Relaxed structures from a DFT study of the Σ13 (510)[001] symmetric tilt grain boundary in diamond-cubic C

They can include metastable forms and reference structures, such as a clean host or a free molecule. Learned potentials proposed many of the starting structures, and made any amorphous part.

One form of the boundary (C116), relaxed in r2SCAN:
116
Lattice="3.56 0 0 0 9.0763 0 0 0 20.8215" pbc="T T T"
C 1.015 1.143 0.296
C 1.935 5.665 0.296
C 2.807 8.463 0.625
C 0.126 3.92 0.678
C 1.891 2.196 1.014
C 1.067 6.713 0.966
C 0.111 0.451 1.31
C 2.821 4.958 1.375
C 1.946 7.756 1.679
C 0.986 3.222 1.752
C 0.228 6.023 2.008
C 2.76 1.514 2.053
C 1.001 8.841 2.301
C 1.86 4.23 2.465
C 2.947 7.016 2.721
C 0.064 2.539 2.849
C 1.84 0.801 3.014
C 1.06 5.333 3.13
C 0.199 8.153 3.358
C 2.71 3.592 3.585
C 2.353 6.102 3.794
C 0.883 1.758 3.889
C 2.631 9.037 3.934
C 3.418 4.915 4.084
C 1.433 8.17 4.514
C 3.457 0.869 4.807
C 1.737 2.694 4.835
C 2.065 6.93 5.008
C 0.222 4.851 5.552
C 0.716 8.932 5.557
C 2.582 1.688 5.72
C 0.864 3.493 6.016
C 1.413 6.011 5.963
C 3.369 7.874 6.219
C 1.649 0.607 6.508
C 2.57 5.179 6.556
C 3.464 2.403 6.765
C 0.679 6.863 6.954
C 1.726 4.072 7.176
C 2.507 8.617 7.216
C 0.77 1.332 7.519
C 3.381 5.856 7.65
C 2.572 3.053 7.874
C 1.617 7.589 7.945
C 3.425 0.268 8.243
C 0.763 4.789 8.267
C 1.657 2.013 8.58
C 2.512 6.542 8.661
C 3.436 3.747 8.952
C 0.746 8.297 8.97
C 2.534 0.961 9.284
C 1.638 5.489 9.334
C 0.753 2.711 9.644
C 3.421 7.243 9.679
C 2.534 4.451 10.023
C 1.649 8.994 10.001
C 3.414 1.659 10.335
C 0.761 6.187 10.381
C 1.625 3.411 10.707
C 2.545 7.934 10.707
C 0.753 0.614 11.036
C 3.434 5.157 11.089
C 2.493 2.363 11.377
C 1.669 6.88 11.425
C 3.449 8.625 11.721
C 0.739 4.118 11.785
C 1.615 1.321 12.09
C 2.574 5.854 12.162
C 3.332 3.053 12.419
C 0.8 7.562 12.464
C 2.559 0.235 12.712
C 1.7 4.847 12.875
C 0.613 2.061 13.132
C 3.496 6.537 13.26
C 1.72 8.275 13.425
C 2.5 3.743 13.541
C 3.361 0.923 13.769
C 0.85 5.484 13.996
C 1.207 2.974 14.205
C 0.929 0.039 14.345
C 2.677 7.318 14.299
C 0.142 4.161 14.495
C 2.127 0.906 14.925
C 1.823 6.382 15.246
C 0.103 8.207 15.218
C 1.495 2.147 15.418
C 2.844 0.144 15.968
C 3.338 4.225 15.963
C 0.978 7.389 16.13
C 2.147 3.066 16.374
C 2.696 5.583 16.427
C 0.191 1.203 16.63
C 1.911 8.469 16.919
C 0.99 3.897 16.966
C 0.096 6.673 17.176
C 2.881 2.214 17.364
C 1.053 0.459 17.627
C 1.834 5.004 17.587
C 2.79 7.744 17.93
C 0.179 3.22 18.06
C 0.988 6.023 18.285
C 1.943 1.487 18.356
C 2.797 4.288 18.678
C 0.135 8.809 18.654
C 1.903 7.064 18.991
C 1.048 2.534 19.072
C 2.814 0.779 19.381
C 0.124 5.33 19.362
C 1.922 3.588 19.744
C 1.027 8.115 19.695
C 0.139 1.833 20.09
C 2.808 6.365 20.055
C 1.911 0.083 20.411
C 1.026 4.625 20.433
C 0.147 7.418 20.746
C 2.799 2.889 20.792

One form of the boundary (C116), relaxed in r2SCAN:
116
Lattice="3.56 0 0 0 9.0763 0 0 0 20.5664" pbc="T T T"
C 1.162 5.078 0.033
C 2.916 3.354 0.342
C 2.054 7.902 0.334
C 1.137 1.612 0.672
C 0.276 6.136 0.724
C 2.933 8.949 1.018
C 2.037 4.384 1.076
C 0.256 2.664 1.386
C 1.163 7.195 1.386
C 2.037 0.915 1.714
C 2.926 5.429 1.772
C 1.153 3.7 2.134
C 0.266 8.242 2.063
C 2.927 1.974 2.412
C 2.039 6.49 2.438
C 1.155 0.208 2.755
C 0.258 4.742 2.845
C 2.937 7.53 3.103
C 2.062 2.995 3.193
C 0.237 1.286 3.413
C 1.127 5.822 3.501
C 2.079 8.528 3.783
C 2.942 4.051 3.943
C 1.169 2.27 4.213
C 0.226 6.908 4.212
C 2.949 0.515 4.393
C 2.01 5.182 4.535
C 1.145 7.942 4.931
C 1.85 1.245 5.093
C 0.449 3.321 5.086
C 2.843 6.251 5.231
C 0.496 0.13 5.39
C 1.221 4.536 5.63
C 1.821 7.244 6.138
C 0.028 5.452 6.197
C 2.512 1.542 6.363
C 0.119 2.642 6.448
C 3.33 0.277 6.753
C 2.392 4.641 6.833
C 0.774 6.371 7.093
C 1.41 1.948 7.244
C 2.505 8.153 7.292
C 3.16 3.569 7.52
C 0.636 0.83 7.863
C 1.583 5.374 7.871
C 3.384 7.128 8.086
C 2.299 2.617 8.294
C 0.614 4.316 8.542
C 1.544 8.842 8.463
C 3.265 1.53 8.915
C 2.459 6.079 8.868
C 0.664 7.811 9.174
C 1.475 3.3 9.304
C 2.412 0.464 9.558
C 3.311 5.03 9.586
C 1.545 6.774 9.904
C 0.597 2.237 9.964
C 3.313 8.504 10.243
C 2.398 3.998 10.316
C 1.506 1.174 10.617
C 0.644 5.722 10.625
C 3.284 2.94 11.007
C 2.423 7.464 10.955
C 0.627 0.128 11.301
C 1.523 4.692 11.359
C 2.397 1.881 11.669
C 3.304 6.412 11.669
C 1.524 8.162 11.997
C 0.635 3.648 12.055
C 3.294 0.834 12.346
C 2.407 5.377 12.417
C 1.522 2.586 12.721
C 0.633 7.103 12.695
C 2.405 8.869 13.039
C 3.302 4.335 13.128
C 0.623 1.546 13.386
C 1.498 6.081 13.476
C 3.323 7.791 13.696
C 2.434 3.254 13.784
C 1.481 0.548 14.066
C 0.618 5.025 14.226
C 3.334 2.169 14.495
C 2.391 6.806 14.496
C 0.611 8.561 14.676
C 1.55 3.895 14.819
C 2.415 1.135 15.214
C 3.111 5.755 15.369
C 1.71 7.832 15.376
C 0.717 2.825 15.514
C 3.064 8.946 15.673
C 2.339 4.54 15.913
C 1.739 1.833 16.421
C 3.532 3.625 16.48
C 1.048 7.535 16.646
C 3.441 6.434 16.731
C 0.231 8.799 17.036
C 1.168 4.436 17.116
C 2.786 2.705 17.377
C 2.15 7.128 17.527
C 1.055 0.923 17.575
C 0.4 5.507 17.803
C 2.924 8.246 18.147
C 1.977 3.702 18.154
C 0.176 1.948 18.369
C 1.261 6.46 18.577
C 2.016 0.234 18.746
C 2.946 4.761 18.825
C 1.101 2.997 19.151
C 0.295 7.546 19.199
C 2.896 1.265 19.457
C 2.085 5.777 19.587
C 1.149 8.612 19.841
C 0.249 4.046 19.869
C 2.015 2.302 20.187
C 2.963 6.839 20.247
C 0.247 0.572 20.527

One form of the boundary (C116), relaxed in r2SCAN:
116
Lattice="3.56 0 0 0 9.0763 0 0 0 20.7468" pbc="T T T"
C 0.655 5.921 0
C 1.551 8.738 0.314
C 2.432 4.179 0.365
C 0.624 2.445 0.682
C 3.327 6.99 0.667
C 2.43 0.699 1.034
C 1.541 5.228 1.049
C 3.317 3.468 1.436
C 0.677 8.038 1.353
C 1.485 1.769 1.713
C 2.423 6.302 1.704
C 0.663 4.529 2.125
C 3.382 9.041 2.066
C 1.546 7.375 2.427
C 2.378 2.75 2.477
C 3.313 5.625 2.703
C 0.652 1.039 2.782
C 2.511 8.413 3.148
C 1.623 3.839 3.249
C 0.603 6.643 3.389
C 2.999 1.779 3.478
C 1.853 0.599 3.695
C 2.537 4.998 3.812
C 3.275 7.586 4.287
C 1.4 5.862 4.363
C 0.919 3.513 4.645
C 3.353 2.414 4.793
C 0.286 4.876 4.88
C 1.494 0.338 5.118
C 1.987 6.952 5.205
C 0.861 8.052 5.353
C 0.38 1.324 5.635
C 2.065 3.047 5.711
C 2.803 0.46 6.186
C 3.487 5.137 6.303
C 2.341 6.317 6.52
C 1.177 2.105 6.609
C 0.157 8.377 6.749
C 2.829 3.875 6.85
C 1.128 5.577 7.215
C 2.027 1.087 7.294
C 2.962 7.288 7.521
C 0.234 2.837 7.571
C 1.959 4.503 7.932
C 1.117 9.067 7.873
C 2.917 1.763 8.294
C 0.295 6.307 8.285
C 1.103 3.5 8.645
C 2.023 8.006 8.562
C 0.239 0.69 8.949
C 2.91 5.237 8.964
C 2.013 2.452 9.331
C 1.156 6.983 9.316
C 2.909 8.718 9.633
C 0.229 4.2 9.684
C 1.125 1.383 9.998
C 2.035 5.935 10.02
C 2.905 3.155 10.373
C 0.255 7.68 10.351
C 2.009 0.338 10.687
C 1.129 4.897 10.738
C 0.233 2.087 11.041
C 2.936 6.631 11.055
C 2.019 3.848 11.422
C 1.13 8.378 11.408
C 2.883 1.038 11.726
C 0.243 5.609 11.809
C 1.137 2.775 12.077
C 2.075 7.307 12.087
C 0.179 0.035 12.44
C 2.897 4.548 12.498
C 2.014 1.701 12.8
C 1.182 6.326 12.85
C 0.247 3.451 13.077
C 2.908 8.038 13.156
C 1.049 0.664 13.521
C 1.937 5.237 13.622
C 2.957 2.434 13.763
C 0.561 7.297 13.851
C 1.707 8.477 14.068
C 1.023 4.078 14.185
C 0.285 1.491 14.66
C 2.16 3.214 14.736
C 2.641 5.563 15.019
C 0.207 6.663 15.166
C 3.274 4.2 15.254
C 2.066 8.738 15.491
C 1.573 2.124 15.578
C 2.699 1.025 15.726
C 3.18 7.753 16.008
C 1.495 6.029 16.084
C 0.757 8.616 16.559
C 0.073 3.939 16.676
C 1.219 2.759 16.894
C 2.383 6.972 16.982
C 3.403 0.699 17.123
C 0.731 5.202 17.223
C 2.432 3.5 17.589
C 1.533 7.989 17.668
C 0.598 1.788 17.894
C 3.326 6.239 17.945
C 2.443 0.01 18.246
C 1.602 4.573 18.305
C 3.265 2.769 18.658
C 0.643 7.313 18.667
C 1.537 1.07 18.935
C 2.457 5.576 19.018
C 0.65 3.84 19.337
C 3.321 8.386 19.322
C 2.404 2.093 19.69
C 1.547 6.625 19.704
C 0.652 0.359 20.007
C 3.331 4.876 20.057
C 1.525 3.142 20.393
C 2.435 7.693 20.371
C 3.305 1.397 20.725

One form of the boundary (C232), relaxed in r2SCAN:
232
Lattice="7.1201 0 0 3.56 9.0763 0 0 0 20.8331" pbc="T T T"
C 1.914 2.794 0.242
C 5.465 2.79 0.249
C 4.569 7.335 0.287
C 8.133 7.342 0.282
C 3.698 1.041 0.604
C 7.254 1.036 0.603
C 2.789 5.586 0.636
C 6.347 5.596 0.616
C 4.574 3.845 0.95
C 8.14 3.839 0.951
C 5.45 8.368 0.982
C 9.016 8.374 0.987
C 2.828 2.09 1.276
C 6.38 2.089 1.273
C 3.663 6.641 1.349
C 7.227 6.644 1.327
C 5.447 4.908 1.64
C 1.012 0.331 1.671
C 4.583 0.337 1.68
C 9.014 4.892 1.666
C 3.72 3.137 2.003
C 7.257 3.131 1.976
C 6.315 7.67 2.051
C 9.876 7.68 2.069
C 1.961 1.389 2.286
C 5.541 1.415 2.317
C 4.537 5.953 2.4
C 8.111 5.972 2.378
C 6.354 4.228 2.627
C 2.792 4.163 2.702
C 3.614 8.696 2.777
C 7.179 8.675 2.754
C 1.096 2.382 2.99
C 4.696 2.422 3.016
C 5.406 7.012 3.162
C 8.972 7.007 3.168
C 7.212 5.268 3.34
C 2.795 0.695 3.371
C 6.352 0.732 3.44
C 3.631 5.224 3.412
C 1.89 3.427 3.657
C 5.567 3.569 3.701
C 4.469 8.075 3.907
C 8.037 8.077 3.913
C 3.965 1.52 3.979
C 7.627 1.503 4.084
C 2.691 6.235 4.214
C 6.272 6.287 4.204
C 8.015 4.409 4.282
C 4.548 4.487 4.339
C 1.596 0.329 4.384
C 5.151 0.35 4.394
C 6.797 3.626 4.874
C 3.322 2.357 4.962
C 8.9 5.345 5.124
C 5.34 5.476 5.124
C 3.541 7.236 5.135
C 7.139 7.236 5.114
C 7.358 2.357 5.287
C 3.883 3.626 5.375
C 1.964 0.329 5.865
C 5.53 0.35 5.855
C 6.133 4.487 5.91
C 2.665 4.409 5.967
C 7.989 6.235 6.035
C 4.409 6.287 6.045
C 3.053 1.503 6.165
C 6.715 1.52 6.27
C 6.212 8.075 6.342
C 9.763 8.077 6.336
C 5.113 3.569 6.548
C 1.67 3.427 6.592
C 4.328 0.732 6.809
C 7.049 5.224 6.837
C 0.765 0.695 6.878
C 3.469 5.268 6.909
C 5.274 7.012 7.087
C 8.828 7.007 7.081
C 5.984 2.422 7.233
C 2.464 2.382 7.259
C 7.889 4.163 7.547
C 3.501 8.675 7.495
C 7.066 8.696 7.472
C 4.326 4.228 7.622
C 6.144 5.953 7.849
C 5.139 1.415 7.932
C 2.569 5.972 7.871
C 1.599 1.389 7.963
C 6.96 3.137 8.246
C 4.365 7.67 8.198
C 7.925 7.68 8.18
C 3.423 3.131 8.273
C 2.548 0.331 8.577
C 6.097 0.337 8.569
C 5.233 4.908 8.609
C 8.786 4.892 8.583
C 3.454 6.644 8.922
C 7.017 6.641 8.9
C 4.3 2.089 8.976
C 7.852 2.09 8.973
C 2.54 3.839 9.298
C 6.106 3.845 9.299
C 5.23 8.368 9.267
C 8.784 8.374 9.262
C 3.426 1.036 9.646
C 6.982 1.041 9.645
C 4.334 5.596 9.633
C 7.891 5.586 9.613
C 1.646 2.794 10.007
C 5.215 2.79 10
C 6.111 7.335 9.962
C 9.668 7.342 9.967
C 0.766 0.001 10.332
C 4.326 -0.001 10.333
C 3.441 4.538 10.333
C 7.004 4.538 10.333
C 2.548 1.735 10.698
C 6.111 1.741 10.703
C 5.215 6.287 10.665
C 8.766 6.282 10.658
C 4.334 3.48 11.033
C 3.426 8.04 11.019
C 6.982 8.035 11.02
C 7.891 3.49 11.052
C 1.664 0.703 11.404
C 5.23 0.708 11.398
C 2.54 5.237 11.367
C 6.106 5.231 11.366
C 3.454 2.432 11.743
C 4.3 6.987 11.69
C 7.852 6.987 11.692
C 7.017 2.436 11.766
C 1.666 4.184 12.083
C 5.233 4.168 12.057
C 6.097 8.74 12.096
C 9.668 8.745 12.088
C 3.423 5.945 12.393
C 6.96 5.939 12.419
C 0.805 1.397 12.486
C 4.365 1.407 12.467
C 5.139 7.661 12.733
C 8.719 7.688 12.702
C 2.569 3.104 12.794
C 6.144 3.123 12.816
C 4.326 4.848 13.044
C 7.889 4.913 13.119
C 3.501 0.402 13.17
C 7.066 0.38 13.193
C 5.984 6.655 13.433
C 9.584 6.695 13.406
C 1.708 2.07 13.585
C 5.274 2.064 13.579
C 3.469 3.808 13.757
C 7.049 3.852 13.829
C 7.885 8.381 13.788
C 4.328 8.344 13.857
C 5.113 5.507 14.118
C 8.79 5.65 14.074
C 2.643 0.999 14.33
C 6.212 1.001 14.324
C 6.715 7.556 14.396
C 3.053 7.573 14.5
C 4.409 2.79 14.62
C 7.989 2.842 14.63
C 2.665 4.667 14.698
C 6.133 4.589 14.755
C 5.53 8.726 14.81
C 9.084 8.748 14.801
C 3.883 5.451 15.29
C 7.358 6.72 15.378
C 3.541 1.84 15.531
C 5.34 3.6 15.541
C 1.78 3.731 15.541
C 7.139 1.84 15.551
C 3.322 6.72 15.704
C 6.797 5.451 15.792
C 4.548 4.589 16.327
C 5.151 8.726 16.272
C 8.716 8.748 16.281
C 8.015 4.667 16.384
C 2.691 2.842 16.452
C 6.272 2.79 16.462
C 7.627 7.573 16.582
C 3.965 7.556 16.686
C 0.917 0.999 16.752
C 4.469 1.001 16.758
C 5.567 5.507 16.964
C 9.01 5.65 17.008
C 6.352 8.344 17.225
C 7.212 3.808 17.325
C 3.631 3.852 17.254
C 9.915 8.381 17.294
C 1.852 2.07 17.497
C 5.406 2.064 17.503
C 4.696 6.655 17.649
C 8.216 6.695 17.676
C 3.614 0.38 17.889
C 7.179 0.402 17.912
C 6.354 4.848 18.038
C 2.792 4.913 17.963
C 4.537 3.123 18.266
C 8.111 3.104 18.288
C 5.541 7.661 18.349
C 9.081 7.688 18.38
C 2.756 1.397 18.596
C 6.315 1.407 18.615
C 3.72 5.939 18.663
C 7.257 5.945 18.689
C 1.894 4.184 18.999
C 5.447 4.168 19.025
C 4.583 8.74 18.986
C 8.132 8.745 18.994
C 3.663 2.436 19.316
C 7.227 2.432 19.339
C 2.828 6.987 19.39
C 6.38 6.987 19.392
C 1.896 0.703 19.678
C 5.45 0.708 19.684
C 4.574 5.231 19.716
C 8.14 5.237 19.715
C 2.789 3.49 20.03
C 6.347 3.48 20.049
C 3.698 8.035 20.062
C 7.254 8.04 20.063
C 1.012 1.735 20.384
C 4.569 1.741 20.379
C 5.465 6.287 20.417
C 9.034 6.282 20.424
C 2.794 0.001 20.75
C 6.354 -0.001 20.749
C 3.676 4.538 20.749
C 7.239 4.538 20.749

The cleaved cell (C116), relaxed in r2SCAN:
116
Lattice="3.56 0 0 0 9.0763 0 0 0 33.7468" pbc="T T F"
C 3.279 0.652 6.953
C 3.43 5.189 6.959
C 0.745 1.716 7.119
C 2.405 6.251 7.121
C 2.943 3.976 7.47
C 0.205 8.513 7.463
C 1.991 1.055 7.69
C 1.158 5.592 7.695
C 0.163 2.799 8.036
C 2.987 7.335 8.033
C 1.931 4.483 8.433
C 1.219 9.019 8.424
C 2.835 1.786 8.796
C 0.314 6.323 8.802
C 1.089 3.465 9.128
C 2.063 7.996 9.119
C 0.24 0.705 9.48
C 2.905 5.245 9.494
C 1.978 2.446 9.848
C 1.174 6.981 9.852
C 0.217 4.189 10.183
C 2.931 8.717 10.169
C 1.107 1.39 10.527
C 2.037 5.931 10.55
C 2.893 3.152 10.886
C 0.267 7.679 10.886
C 2.007 0.34 11.214
C 1.127 4.888 11.252
C 0.221 2.09 11.567
C 2.94 6.631 11.584
C 2.013 3.846 11.94
C 1.136 8.377 11.938
C 2.877 1.041 12.253
C 0.241 5.604 12.33
C 1.131 2.776 12.601
C 2.078 7.308 12.616
C 0.176 0.037 12.966
C 2.894 4.546 13.019
C 2.008 1.702 13.326
C 1.183 6.325 13.374
C 0.243 3.453 13.601
C 2.908 8.038 13.683
C 1.046 0.665 14.048
C 1.935 5.237 14.146
C 2.953 2.435 14.288
C 0.559 7.298 14.376
C 1.705 8.478 14.594
C 1.02 4.079 14.71
C 0.281 1.492 15.186
C 2.156 3.216 15.262
C 2.639 5.564 15.543
C 0.204 6.663 15.691
C 3.271 4.202 15.779
C 2.063 8.74 16.017
C 1.571 2.126 16.104
C 2.696 1.026 16.252
C 3.178 7.754 16.534
C 1.493 6.03 16.609
C 0.754 8.617 17.085
C 0.07 3.94 17.202
C 1.216 2.761 17.419
C 2.38 6.972 17.507
C 3.4 0.7 17.648
C 0.727 5.202 17.749
C 2.428 3.5 18.114
C 1.531 7.99 18.193
C 0.595 1.789 18.42
C 3.323 6.239 18.47
C 2.441 0.01 18.772
C 1.598 4.574 18.831
C 3.262 2.77 19.183
C 0.64 7.313 19.192
C 1.536 1.07 19.461
C 2.452 5.576 19.545
C 3.319 8.385 19.848
C 0.646 3.84 19.863
C 2.402 2.094 20.215
C 1.543 6.624 20.23
C 0.65 0.358 20.532
C 3.326 4.876 20.584
C 1.522 3.142 20.92
C 2.432 7.691 20.897
C 3.306 1.397 21.248
C 0.649 5.921 21.272
C 2.424 4.179 21.64
C 1.551 8.735 21.586
C 3.322 6.985 21.942
C 0.623 2.446 21.956
C 2.433 0.699 22.3
C 1.53 5.23 22.322
C 0.674 8.031 22.624
C 3.314 3.468 22.713
C 1.493 1.769 22.985
C 2.411 6.296 22.984
C 3.387 9.039 23.326
C 0.652 4.533 23.397
C 1.537 7.367 23.706
C 2.379 2.749 23.763
C 0.664 1.034 24.04
C 3.291 5.619 23.993
C 2.514 8.417 24.404
C 1.59 3.854 24.506
C 0.574 6.625 24.679
C 3.027 1.744 24.759
C 1.889 0.593 24.953
C 2.512 5.007 25.136
C 3.26 7.6 25.579
C 1.379 5.881 25.71
C 0.814 3.537 25.882
C 3.319 2.42 26.107
C 0.251 4.864 26.123
C 1.932 7.147 26.305
C 1.371 0.386 26.351
C 0.944 8.098 26.41
C 1.873 2.69 26.626
C 0.963 1.683 26.794
